Relaxed point defects in Mg2SnGeN4 (Pmn21)

Each is one defect in a periodic cell, named by the atoms that it adds and removes. Nearby atoms may have rearranged, and its site needn't be the most stable one. Unless it was free, the lattice is the bulk crystal's, which may come from another functional.

One interstitial Ag atom (AgGe8Mg16N32Sn8, charge +1), relaxed in r2SCAN:
65
Lattice="6.5318 5.8556 -5.3288 6.5318 -5.8556 -5.3288 -6.5318 5.8556 -5.3288" pbc="T T T"
Ag 5.824 5.514 -14.245
Ge 3.306 7.815 -13.353
N 3.187 3.682 -12.585
N 4.849 6.952 -12.633
N 6.547 3.941 -12.532
Mg 4.721 4.89 -12.289
Mg 11.412 1.089 -10.87
Mg 1.608 0.943 -10.691
Mg 4.925 0.964 -10.702
Mg 8.203 0.98 -10.682
Mg 1.641 6.833 -10.675
Ge 6.585 3.871 -10.629
Sn 3.128 3.727 -10.475
Mg 4.937 6.925 -10.464
N 4.958 4.814 -10.169
N 6.554 2.081 -10.125
N 0.013 2.154 -10.086
N 0.003 7.98 -10.12
N 1.486 4.871 -10.033
N 3.266 1.811 -9.871
N 9.834 1.943 -9.901
N 3.234 7.852 -9.93
Sn 6.579 1.924 -8.065
Ge 3.265 7.857 -8.072
Mg 1.709 -0.975 -7.965
Mg 4.913 -0.964 -7.996
Mg 8.221 -0.979 -7.995
Ge 3.29 1.887 -8.007
Sn 0.065 2.118 -7.972
Mg -1.616 4.918 -8.011
Mg 1.635 4.951 -7.974
Ge -3.251 7.825 -8
Sn 0.008 7.917 -8.041
Mg 4.927 4.871 -7.902
N 4.833 6.934 -7.594
N 3.231 3.701 -7.528
N -3.218 3.75 -7.451
N 3.3 -2.101 -7.413
N 1.744 1.018 -7.385
N 4.833 1.008 -7.397
N 8.329 0.996 -7.426
N 6.639 3.833 -7.408
N -1.705 6.903 -7.446
N 1.752 6.934 -7.433
N 6.551 -1.893 -7.23
N 0.016 3.994 -7.213
Ge 6.587 3.824 -5.558
Ge 6.514 -1.909 -5.363
Sn 3.235 3.819 -5.43
Sn -3.239 3.874 -5.386
N 4.996 4.856 -5.416
Sn 3.283 -2.008 -5.341
Mg 1.65 0.986 -5.308
Mg 4.909 0.984 -5.318
Ge 0.02 3.953 -5.348
N 1.555 -1.009 -4.768
N 4.989 -0.999 -4.756
N 0.064 2.176 -4.755
N -5.022 4.809 -4.793
N 1.569 4.859 -4.759
N -1.518 4.856 -4.748
N 3.287 1.977 -4.55
Mg 1.699 -0.967 -2.708
Sn 0.068 2.079 -2.694
N 1.749 1.008 -2.11

One interstitial Ag atom (AgGe8Mg16N32Sn8, charge +3, atomic moments summing to 1.5 μB), loosely relaxed in r2SCAN:
65
Lattice="6.5318 5.8556 -5.3288 6.5318 -5.8556 -5.3288 -6.5318 5.8556 -5.3288" pbc="T T T"
Mg 4.954 4.916 -13.389
N 3.323 3.672 -12.998
N 4.781 6.866 -12.76
N 6.556 3.938 -12.595
Sn 3.432 3.765 -10.956
N 1.529 4.815 -10.792
Mg 1.633 6.868 -10.791
Mg 4.929 0.949 -10.698
Mg 11.446 0.948 -10.722
Mg 1.649 0.951 -10.687
Ge 6.558 3.915 -10.725
Mg 4.88 6.806 -10.686
Mg 8.168 1.139 -10.405
N 0.018 2.103 -10.14
N 6.477 2.158 -10.094
N 4.999 4.824 -10.148
N 0.018 7.972 -10.123
N 3.279 1.964 -9.935
N 9.894 1.982 -9.923
N 3.246 7.769 -9.921
Ag 1.765 4.05 -8.869
Mg 1.662 -0.977 -8.053
Mg 4.875 -0.933 -8.093
Sn -0.033 1.942 -8.051
Ge 9.83 1.979 -8.07
Mg -1.591 4.886 -8.053
Mg 4.854 4.876 -8.057
Ge 3.282 7.806 -8.054
Mg 8.163 -0.968 -7.971
Ge 3.296 1.888 -8.039
Sn 6.507 2.068 -8.039
Sn 0.015 7.896 -8.046
N 8.26 1.063 -7.575
N 3.315 -2.112 -7.464
N 1.736 1.003 -7.49
N 4.826 1.008 -7.453
N 4.787 6.842 -7.467
N 6.446 -2.032 -7.398
N -3.224 3.745 -7.447
N -1.685 6.852 -7.445
N 3.272 3.684 -7.311
N 6.512 3.948 -7.257
N 1.746 7.049 -7.28
N 0.038 3.887 -7.243
Mg 1.685 5.151 -6.856
Ge 6.423 -2.027 -5.533
Sn 3.268 -2.002 -5.386
Mg 1.633 0.922 -5.414
Mg 4.961 0.929 -5.377
Sn -3.266 3.81 -5.38
Ge 6.569 3.905 -5.386
Ge -0.025 3.822 -5.305
Sn 3.37 3.733 -5.161
N 1.544 -1.032 -4.777
N 5.023 -1.042 -4.813
N 0.015 2.049 -4.809
N -4.97 4.825 -4.792
N -1.524 4.809 -4.819
N 1.56 4.834 -4.835
N 5.05 4.839 -4.782
N 3.283 1.798 -4.624
Ge 3.297 1.828 -2.766
Sn 0.016 1.883 -2.751
Mg 1.658 -0.985 -2.696
N 1.759 0.987 -2.104

One interstitial Ag atom (AgGe8Mg16N32Sn8, charge -1), relaxed in r2SCAN:
65
Lattice="6.5318 5.8556 -5.3288 6.5318 -5.8556 -5.3288 -6.5318 5.8556 -5.3288" pbc="T T T"
Mg 5.039 4.883 -13.541
N 3.358 3.762 -13.083
N 4.803 6.834 -12.746
N 6.55 3.909 -12.582
Sn 3.481 4.889 -11.268
Mg 1.602 0.856 -10.692
Mg 4.9 0.963 -10.692
Mg 11.402 0.958 -10.706
Ge 6.552 3.903 -10.699
Mg 1.596 6.836 -10.668
Mg 8.147 0.97 -10.638
Mg 4.991 6.952 -10.594
N -0.05 2.098 -10.107
N 6.512 2.106 -10.131
N 5.205 4.95 -10.052
N -0.018 7.978 -10.081
N 9.791 1.892 -9.889
Ag 2.26 3.273 -9.865
N 3.264 7.826 -9.901
N 1.073 5.03 -9.835
N 3.271 1.501 -9.736
Mg 8.14 -0.974 -8.075
Sn 6.495 2.015 -8.056
Mg 1.651 -0.981 -8.012
Mg 4.895 -0.976 -7.998
Ge 9.783 1.928 -8.016
Sn 0.007 1.99 -8.008
Mg -1.642 4.847 -8.006
Mg 4.855 4.84 -8.017
Ge 3.271 7.813 -8.039
Sn 0.019 7.862 -8.016
Ge 3.292 1.789 -7.912
Mg 1.581 4.913 -7.829
N 8.216 1.025 -7.465
N 3.271 -2.123 -7.444
N 3.251 3.646 -7.379
N -3.271 3.708 -7.402
N -1.709 6.845 -7.443
N 1.758 6.915 -7.373
N 4.796 6.871 -7.444
N 1.681 0.96 -7.319
N 4.869 0.962 -7.316
N 6.527 3.903 -7.276
N 6.532 -1.926 -7.21
N -0.049 3.861 -7.189
Sn 3.192 -2.08 -5.373
Ge 6.522 3.865 -5.418
Ge 6.362 -1.899 -5.336
Mg 1.607 0.91 -5.269
Mg 4.928 0.913 -5.27
Sn 3.264 3.774 -5.294
Sn -3.266 3.865 -5.334
Ge -0.004 3.891 -5.337
N 5.012 4.84 -4.891
N -5.043 4.777 -4.762
N 1.528 4.84 -4.816
N 1.548 -1.077 -4.738
N 4.816 -1.065 -4.742
N 0.062 2.148 -4.681
N -1.515 4.825 -4.743
N 3.266 1.852 -4.596
Mg 1.642 -1.002 -2.681
Ge 3.302 1.929 -2.727
Sn 0.02 2.017 -2.624
N 1.762 1.003 -2.097

One interstitial Ag atom (AgGe8Mg16N32Sn8, atomic moments summing to 0.8 μB), loosely relaxed in r2SCAN:
65
Lattice="6.5318 5.8556 -5.3288 6.5318 -5.8556 -5.3288 -6.5318 5.8556 -5.3288" pbc="T T T"
Mg 5.01 4.9 -13.526
N 3.317 3.807 -13.019
N 4.786 6.837 -12.733
N 6.526 3.924 -12.569
Sn 3.447 4.789 -11.186
Mg 1.589 0.8 -10.704
Mg 4.911 0.955 -10.687
Mg 8.152 0.986 -10.657
Mg 11.407 0.967 -10.701
Ge 6.556 3.912 -10.694
Mg 1.579 6.911 -10.671
Mg 4.994 6.96 -10.611
N -0.031 2.109 -10.092
N 6.512 2.119 -10.112
N -0.041 7.975 -10.066
N 1.26 5.004 -9.987
N 5.176 4.966 -10.047
N 9.796 1.908 -9.89
Ag 2.236 3.146 -9.861
N 3.27 7.808 -9.905
N 3.267 1.407 -9.717
Mg 8.113 -0.961 -8.106
Mg 1.643 -0.981 -8
Mg 4.886 -0.977 -8.016
Ge 9.786 1.937 -8.02
Sn 0 1.986 -7.991
Sn 6.502 2.002 -8.04
Mg 4.862 4.841 -7.997
Mg -1.658 4.863 -7.983
Ge 3.267 7.812 -8.037
Sn 0.004 7.88 -8.003
Ge 3.295 1.761 -7.902
Mg 1.615 4.917 -7.879
N 3.269 -2.122 -7.435
N 8.241 1.012 -7.445
N 3.257 3.635 -7.408
N -3.273 3.713 -7.402
N -1.727 6.871 -7.432
N 1.742 6.91 -7.398
N 4.791 6.871 -7.44
N 1.675 0.961 -7.302
N 4.875 0.951 -7.3
N 6.53 3.892 -7.269
N 6.525 -1.93 -7.235
N -0.028 3.885 -7.232
Sn 3.223 -2.059 -5.362
Ge 6.392 -1.9 -5.375
Ge 0.008 3.903 -5.366
Ge 6.507 3.86 -5.408
Mg 1.613 0.926 -5.255
Mg 4.906 0.932 -5.254
Sn 3.257 3.792 -5.331
Sn -3.265 3.859 -5.333
N 5.001 4.842 -4.882
N -1.509 4.814 -4.761
N 1.532 4.855 -4.835
N 1.553 -1.066 -4.736
N 4.881 -1.052 -4.726
N 0.06 2.159 -4.706
N -5.048 4.744 -4.749
N 3.259 1.898 -4.565
Mg 1.64 -1.002 -2.677
Ge 3.28 1.953 -2.698
Sn 0.004 2.016 -2.649
N 1.746 1.01 -2.1

One interstitial Ag atom (AgGe8Mg16N32Sn8, charge +2, atomic moments summing to 0.8 μB), loosely relaxed in r2SCAN:
65
Lattice="6.5318 5.8556 -5.3288 6.5318 -5.8556 -5.3288 -6.5318 5.8556 -5.3288" pbc="T T T"
Ag 6.056 5.57 -14.226
N 4.853 6.924 -12.719
N 3.186 3.687 -12.629
N 6.572 3.935 -12.547
Mg 4.737 4.871 -12.356
Mg 11.412 1.092 -10.851
Mg 1.62 0.959 -10.699
Mg 4.916 0.971 -10.695
Mg 8.188 0.983 -10.681
Mg 1.639 6.823 -10.672
Ge 6.585 3.868 -10.646
Sn 3.123 3.734 -10.528
Mg 4.932 6.91 -10.499
N 4.953 4.814 -10.217
N 6.545 2.089 -10.115
N 0.012 2.155 -10.083
N -0.001 7.966 -10.119
N 1.489 4.862 -10.033
N 3.263 1.837 -9.866
N 9.825 1.935 -9.905
N 3.241 7.838 -9.928
Sn 6.56 1.932 -8.058
Ge 3.273 7.838 -8.063
Mg 4.924 -0.966 -7.99
Mg 8.203 -0.972 -7.994
Ge 3.291 1.902 -8.004
Ge 9.812 1.959 -8.039
Sn 0.074 2.177 -7.976
Mg -1.632 4.931 -8.003
Mg 4.91 4.874 -8.023
Mg 1.642 4.959 -7.971
Sn 0.01 7.902 -8.039
Mg 1.778 -0.993 -7.913
N 4.833 6.895 -7.578
N 3.253 3.718 -7.491
N 3.338 -2.127 -7.399
N 1.732 1.031 -7.393
N 4.822 1.008 -7.396
N 8.311 1.007 -7.422
N -3.235 3.742 -7.437
N 6.585 3.86 -7.385
N -1.71 6.912 -7.439
N 1.752 6.933 -7.431
N 6.553 -1.906 -7.23
N 0.009 4.026 -7.201
Ge 6.593 3.797 -5.545
Ge 6.511 -1.908 -5.366
Sn 3.203 3.811 -5.404
Sn -3.24 3.863 -5.371
Sn 3.29 -2.014 -5.33
Mg 1.637 0.983 -5.309
Mg 4.901 0.973 -5.319
Ge 0.006 3.958 -5.336
N 5.002 4.855 -5.268
N 1.551 -1.016 -4.771
N 0.043 2.173 -4.765
N -5.045 4.815 -4.774
N 1.552 4.867 -4.75
N 4.99 -1.003 -4.745
N -1.535 4.861 -4.741
N 3.279 1.966 -4.556
Mg 1.681 -0.965 -2.705
Ge 3.276 1.961 -2.681
Sn 0.057 2.068 -2.697
N 1.745 1.006 -2.113

One interstitial Na atom (Ge8Mg16N32NaSn8, charge +1), loosely relaxed in r2SCAN:
65
Lattice="6.5318 5.8556 -5.3288 6.5318 -5.8556 -5.3288 -6.5318 5.8556 -5.3288" pbc="T T T"
Mg 4.895 4.858 -13.361
N 3.268 3.703 -12.806
N 4.797 6.835 -12.774
N 6.528 3.914 -12.561
Sn 3.268 3.728 -10.756
Mg 1.623 0.932 -10.657
Mg 4.913 0.932 -10.657
Mg 8.168 0.966 -10.667
Mg 11.432 0.966 -10.668
Ge 6.526 3.896 -10.689
Mg 1.576 6.841 -10.717
Mg 4.961 6.841 -10.716
Ge 0.027 9.725 -10.659
N 0.003 2.106 -10.105
N 6.533 2.106 -10.105
N 1.556 4.802 -10.057
N 4.98 4.803 -10.057
N -0.008 7.953 -10.063
N 3.268 1.883 -9.907
N 9.8 1.931 -9.907
N 3.268 7.79 -9.88
Na 3.267 5.745 -8.971
Mg 8.174 -0.998 -8.033
Mg 1.633 -0.949 -7.975
Mg 4.903 -0.949 -7.975
Ge 9.801 1.922 -8.036
Sn -0.014 1.984 -8.037
Ge 3.268 1.959 -8.038
Sn 6.552 1.984 -8.036
Mg -1.664 4.868 -7.992
Sn -0.002 7.862 -7.996
Ge 3.268 7.931 -7.969
Mg 1.474 4.795 -7.853
Mg 5.062 4.796 -7.853
N 3.268 -2.05 -7.372
N 1.735 1.043 -7.417
N 4.802 1.043 -7.418
N 8.273 0.979 -7.445
N -3.263 3.702 -7.429
N 3.268 3.771 -7.449
N -1.733 6.855 -7.415
N 1.757 6.868 -7.438
N 4.78 6.868 -7.438
N 6.54 -1.942 -7.233
N -0.102 3.845 -7.195
N 6.639 3.844 -7.195
Ge 6.541 -1.959 -5.361
Sn -3.264 3.828 -5.358
Sn 3.269 3.81 -5.355
Sn 3.268 -2.007 -5.296
Mg 1.628 0.961 -5.332
Mg 4.909 0.961 -5.333
Ge -0.023 3.87 -5.33
N 1.529 4.817 -4.801
N 5.008 4.818 -4.8
N 1.52 -1.025 -4.744
N 5.016 -1.024 -4.745
N 0.013 2.098 -4.734
N -4.988 4.808 -4.727
N -1.539 4.808 -4.727
N 3.268 1.91 -4.59
Mg 1.668 -0.988 -2.663
Ge 3.268 1.909 -2.724
Sn 0.008 2.006 -2.667
N 1.739 0.999 -2.086

One interstitial Li atom (Ge20LiMg40N80Sn20, charge +1), relaxed in r2SCAN:
161
Lattice="-13.0637 0 0 -6.5318 -5.8556 10.6576 -6.5318 11.7113 5.3288" pbc="T T T"
Ge -9.799 1.942 2.632
Ge -3.266 1.944 2.63
Sn -13.063 2.014 2.642
Sn -6.537 2.018 2.645
Mg -14.702 -0.972 2.665
Mg -11.426 -0.972 2.67
Mg -8.175 -0.974 2.666
Mg -4.895 -0.973 2.656
Mg -14.718 4.847 2.669
Mg -11.423 4.869 2.663
Mg -8.168 4.861 2.666
Mg -4.898 4.877 2.667
N -14.797 1.018 3.236
N -11.331 1.019 3.242
N -8.266 1.016 3.237
N -4.802 1.015 3.225
N -9.797 3.727 3.236
N -3.278 3.724 3.236
N -11.337 6.88 3.23
N -4.819 6.872 3.244
N -14.875 6.824 3.288
N -8.236 6.852 3.259
N -13.064 3.915 3.422
N -6.532 3.914 3.424
Sn -16.329 -2.024 5.304
Ge -13.062 -1.954 5.299
Sn -9.8 -2.024 5.315
Ge -6.529 -1.951 5.293
Mg -14.687 0.961 5.323
Mg -11.435 0.963 5.332
Mg -8.16 0.961 5.324
Mg -4.905 0.962 5.314
Sn -16.33 3.823 5.306
Sn -9.797 3.82 5.31
Ge -13.061 3.894 5.292
Ge -6.533 3.9 5.291
Mg -17.977 6.819 5.336
Mg -11.435 6.812 5.34
Sn -16.335 9.681 5.322
Sn -9.801 9.684 5.317
Ge -13.069 9.757 5.297
Ge -6.536 9.756 5.304
Mg -14.721 6.805 5.378
Mg -8.149 6.812 5.357
N -14.597 -1.028 5.905
N -11.531 -1.027 5.908
N -8.063 -1.027 5.904
N -4.997 -1.023 5.895
N -13.063 2.112 5.9
N -6.53 2.114 5.891
N -18.063 4.825 5.898
N -14.594 4.816 5.896
N -11.529 4.823 5.9
N -8.065 4.82 5.906
N -13.073 7.966 5.882
N -6.533 7.973 5.908
N -18.066 10.683 5.905
N -14.597 10.682 5.897
N -11.535 10.694 5.88
N -8.073 10.684 5.896
N -16.331 1.923 6.08
N -9.794 1.925 6.096
N -16.348 7.786 6.106
N -9.799 7.785 6.084
Ge -16.325 1.94 7.944
Ge -16.332 -3.907 7.957
Ge -9.79 -3.883 7.968
Sn -13.08 -3.808 7.98
Sn -6.532 -3.832 7.973
Mg -17.956 -0.98 7.981
Mg -14.709 -0.963 7.995
Mg -11.423 -0.964 7.998
Mg -8.164 -0.964 7.996
Ge -9.793 1.947 7.967
Sn -13.061 2.019 7.975
Sn -6.53 2.018 7.959
Mg -17.958 4.89 7.974
Mg -14.677 4.891 7.964
Mg -11.419 4.882 7.988
Mg -8.176 4.886 7.988
Ge -16.336 7.801 7.978
Ge -9.796 7.802 7.962
Sn -19.592 7.874 7.987
Sn -13.064 7.873 7.973
N -16.317 3.745 8.516
N -16.328 -2.124 8.561
N -9.791 -2.103 8.565
N -17.861 1.022 8.558
N -14.801 1.031 8.579
N -11.328 1.027 8.575
N -8.252 1.031 8.584
N -9.793 3.733 8.567
N -17.864 6.864 8.591
N -14.795 6.871 8.565
N -11.331 6.873 8.562
N -8.264 6.874 8.568
N -16.332 9.586 8.567
N -9.8 9.588 8.552
N -19.592 3.921 8.75
N -13.064 9.772 8.745
N -13.069 -1.914 8.76
N -6.529 -1.935 8.756
N -13.059 3.92 8.755
N -19.596 9.774 8.756
Ge -19.597 -1.961 10.627
Sn -16.326 -2.039 10.636
Sn -9.795 -2.013 10.642
Ge -13.07 -1.938 10.632
Mg -17.967 0.906 10.619
Sn -9.798 3.826 10.638
Ge -19.634 3.924 10.604
Sn -16.226 3.883 10.556
Ge -13.037 3.906 10.623
Mg -17.972 -4.891 10.658
Mg -14.692 -4.888 10.659
Mg -11.442 -4.858 10.681
Mg -8.161 -4.885 10.659
Mg -14.71 0.976 10.667
Mg -11.437 0.966 10.661
Mg -8.137 0.973 10.67
Mg -21.228 6.837 10.659
Mg -17.968 6.807 10.684
Mg -11.435 6.824 10.656
Mg -14.678 6.851 10.658
N -19.596 -3.742 11.225
N -13.076 -3.724 11.228
N -18.058 -1.041 11.234
N -14.609 -1.013 11.237
N -11.532 -1.02 11.238
N -8.056 -1.018 11.241
N -13.074 2.122 11.231
N -21.136 4.84 11.234
N -11.515 4.828 11.239
N -14.554 4.859 11.236
N -19.593 7.969 11.232
N -13.054 7.979 11.226
N -19.549 2.137 11.302
N -18.034 4.77 11.277
N -16.332 -3.932 11.418
N -9.793 -3.913 11.417
N -9.786 1.929 11.428
N -16.373 1.984 11.438
N -22.864 7.79 11.415
N -16.33 7.786 11.424
Li -17.943 2.979 12.086
Ge -22.897 1.946 13.298
Ge -16.273 1.911 13.347
Sn -13.058 2.029 13.304
Mg -21.239 4.885 13.329
Mg -14.705 4.891 13.328
Mg -11.425 4.889 13.332
Sn -19.705 1.948 13.42
Mg -17.958 4.989 13.429
N -22.861 3.725 13.899
N -16.355 3.722 13.876
N -24.396 6.878 13.897
N -21.328 6.877 13.897
N -17.868 6.938 13.923
N -14.8 6.881 13.898
N -19.586 3.897 14.067
N -13.071 3.919 14.086

One interstitial Cu atom (CuGe8Mg16N32Sn8, charge +3), loosely relaxed in r2SCAN:
65
Lattice="6.5318 5.8556 -5.3288 6.5318 -5.8556 -5.3288 -6.5318 5.8556 -5.3288" pbc="T T T"
Mg 4.865 4.87 -13.395
N 3.243 3.733 -12.824
N 4.693 6.804 -12.696
N 6.491 3.968 -12.56
Sn 3.37 3.911 -10.803
Mg 1.626 0.893 -10.746
Mg 4.891 0.959 -10.691
Mg 11.45 0.97 -10.673
Ge 6.535 3.928 -10.693
Mg 1.611 6.858 -10.661
Mg 8.158 1.022 -10.615
Mg 4.858 6.824 -10.6
N 6.478 2.139 -10.085
N 1.538 4.838 -10.061
N 5.014 4.851 -10.062
N -0.013 7.984 -10.075
N 0.14 2.223 -9.959
N 3.195 1.97 -9.868
N 9.848 1.956 -9.883
N 3.237 7.795 -9.87
Cu 1.69 3.07 -9.013
Mg 1.622 -0.998 -8.011
Mg 4.901 -0.99 -8.021
Mg 8.153 -0.959 -8.042
Sn 6.544 2.036 -8.019
Ge 9.758 1.955 -8.014
Mg -1.668 4.888 -8.003
Mg 4.865 4.9 -8.002
Sn -0.028 7.935 -8.005
Ge 3.263 7.857 -8.007
Ge 3.343 1.792 -7.932
Mg 1.57 5.132 -7.851
Sn -0.115 1.892 -7.787
N 3.159 3.674 -7.541
N 3.274 -2.08 -7.424
N 1.736 0.963 -7.373
N 4.87 0.972 -7.387
N 8.241 1.012 -7.428
N -3.273 3.724 -7.407
N -1.749 6.89 -7.434
N 4.796 6.9 -7.418
N 6.536 -1.945 -7.259
N 0.003 3.894 -7.259
N 1.716 7.019 -7.343
N 6.484 3.917 -7.238
Sn 3.247 -2.003 -5.359
Ge 6.468 -1.859 -5.419
Sn 3.216 3.834 -5.363
Ge -0.022 3.926 -5.358
Ge 6.508 3.896 -5.372
Mg 1.624 0.933 -5.283
Mg 4.912 0.975 -5.297
Sn -3.292 3.824 -5.336
N 4.972 -1.008 -4.75
N -0.016 2.128 -4.81
N -5.029 4.828 -4.766
N -1.558 4.842 -4.78
N 4.958 4.834 -4.82
N 1.513 4.863 -4.81
N 1.527 -1.044 -4.732
N 3.253 1.944 -4.609
Mg 1.618 -0.986 -2.665
Ge 3.254 1.937 -2.737
Sn -0.008 2.016 -2.725
N 1.718 1.019 -2.141

One interstitial Cu atom (CuGe8Mg16N32Sn8, charge -1), loosely relaxed in r2SCAN:
65
Lattice="6.5318 5.8556 -5.3288 6.5318 -5.8556 -5.3288 -6.5318 5.8556 -5.3288" pbc="T T T"
Mg 4.909 4.924 -13.317
Ge 3.292 7.804 -13.305
N 3.276 3.745 -12.767
N 6.522 3.928 -12.553
N 4.729 6.84 -12.569
Mg 1.625 0.828 -10.861
Mg 11.422 0.969 -10.73
Sn 3.335 3.895 -10.722
Ge 6.546 3.894 -10.683
Mg 1.614 6.837 -10.652
Mg 4.866 0.987 -10.641
Mg 8.161 0.99 -10.647
Mg 4.913 6.85 -10.488
N 6.51 2.111 -10.082
N 1.519 4.839 -10.101
N -0.013 7.977 -10.075
N 5.037 4.821 -10.042
N 9.83 1.923 -9.86
N 3.182 1.951 -9.869
N 3.218 7.806 -9.892
Cu 1.298 2.801 -9.572
Mg 4.785 -0.887 -8.029
Mg 8.224 -0.888 -8.022
Sn 6.527 2.026 -8.003
Mg -1.606 4.864 -7.965
Mg 4.881 4.863 -7.975
Ge 3.226 7.792 -8.026
Sn -0.01 7.884 -8.001
Mg 1.637 -0.943 -7.949
Ge 3.212 1.944 -7.926
Mg 1.583 4.869 -7.909
Sn -0.004 1.965 -7.796
N 4.707 6.824 -7.504
N 3.249 -2.138 -7.402
N 6.503 -1.674 -7.438
N 4.796 1.072 -7.411
N 8.264 1.069 -7.396
N -3.253 3.739 -7.42
N 3.254 3.752 -7.396
N -1.717 6.881 -7.398
N 1.693 6.88 -7.405
N 6.533 3.927 -7.211
N 1.834 0.94 -7.149
N -0.038 3.936 -7.053
N 6.511 -3.73 -5.652
Ge 6.426 -1.822 -5.604
Sn 3.259 -2.036 -5.335
Mg 4.883 0.997 -5.341
Sn -3.269 3.828 -5.349
Sn 3.264 3.87 -5.33
Ge 6.523 3.906 -5.34
Ge -0.021 3.942 -5.218
Mg 1.631 0.976 -5.106
N 4.972 -0.994 -4.761
N 1.531 -1.077 -4.72
N -5.002 4.816 -4.73
N -1.607 4.881 -4.729
N 1.562 4.885 -4.734
N 5.01 4.863 -4.739
N 3.313 1.991 -4.558
N -0.008 2.165 -4.602
Mg 1.648 -1.019 -2.679
Ge 3.301 1.946 -2.707
Sn -0.021 2.085 -2.483
N 1.804 0.959 -2.244

One interstitial Cu atom (CuGe8Mg16N32Sn8, atomic moments summing to 0.8 μB), relaxed in r2SCAN:
65
Lattice="6.5318 5.8556 -5.3288 6.5318 -5.8556 -5.3288 -6.5318 5.8556 -5.3288" pbc="T T T"
Mg 4.903 4.907 -13.329
Ge 3.267 7.809 -13.318
N 3.267 3.748 -12.773
N 6.52 3.932 -12.553
N 4.731 6.841 -12.61
Mg 1.64 0.826 -10.845
Mg 11.401 0.96 -10.711
Sn 3.342 3.897 -10.73
Ge 6.548 3.901 -10.684
Mg 4.876 0.988 -10.647
Mg 8.151 0.995 -10.647
Mg 1.613 6.84 -10.645
Mg 4.905 6.846 -10.504
N 6.507 2.12 -10.079
N 1.521 4.832 -10.085
N -0.013 7.978 -10.075
N 5.034 4.831 -10.048
N 9.812 1.927 -9.864
N 3.199 1.954 -9.871
N 3.226 7.803 -9.887
Cu 1.336 2.789 -9.518
Mg 1.638 -0.957 -7.961
Mg 4.809 -0.907 -8.038
Mg 8.207 -0.905 -8.032
Sn 6.53 2.031 -8.003
Mg -1.623 4.878 -7.97
Mg 4.888 4.874 -7.975
Ge 3.235 7.808 -8.022
Sn -0.012 7.89 -8.002
Ge 3.25 1.948 -7.935
Mg 1.603 4.906 -7.908
Sn -0.026 1.953 -7.753
N 4.735 6.849 -7.478
N 3.259 -2.125 -7.404
N 6.507 -1.743 -7.404
N 4.806 1.053 -7.408
N 8.257 1.052 -7.395
N -3.259 3.739 -7.419
N 3.257 3.752 -7.404
N -1.728 6.888 -7.403
N 1.703 6.898 -7.401
N 1.805 0.964 -7.215
N 6.532 3.927 -7.215
N -0.029 3.932 -7.109
Ge 6.431 -1.819 -5.564
N 6.502 -3.725 -5.456
Sn 3.259 -2.034 -5.337
Mg 4.888 0.998 -5.332
Sn -3.27 3.824 -5.349
Sn 3.262 3.866 -5.333
Ge 6.524 3.905 -5.344
Ge -0.018 3.934 -5.248
Mg 1.627 0.975 -5.137
N 4.97 -0.991 -4.754
N 1.55 4.878 -4.752
N 1.536 -1.061 -4.732
N -5 4.813 -4.733
N -1.59 4.873 -4.75
N 5.004 4.854 -4.746
N 3.299 1.982 -4.567
N -0.01 2.157 -4.639
Mg 1.642 -1.011 -2.683
Ge 3.29 1.953 -2.713
Sn -0.017 2.068 -2.502
N 1.778 0.979 -2.221
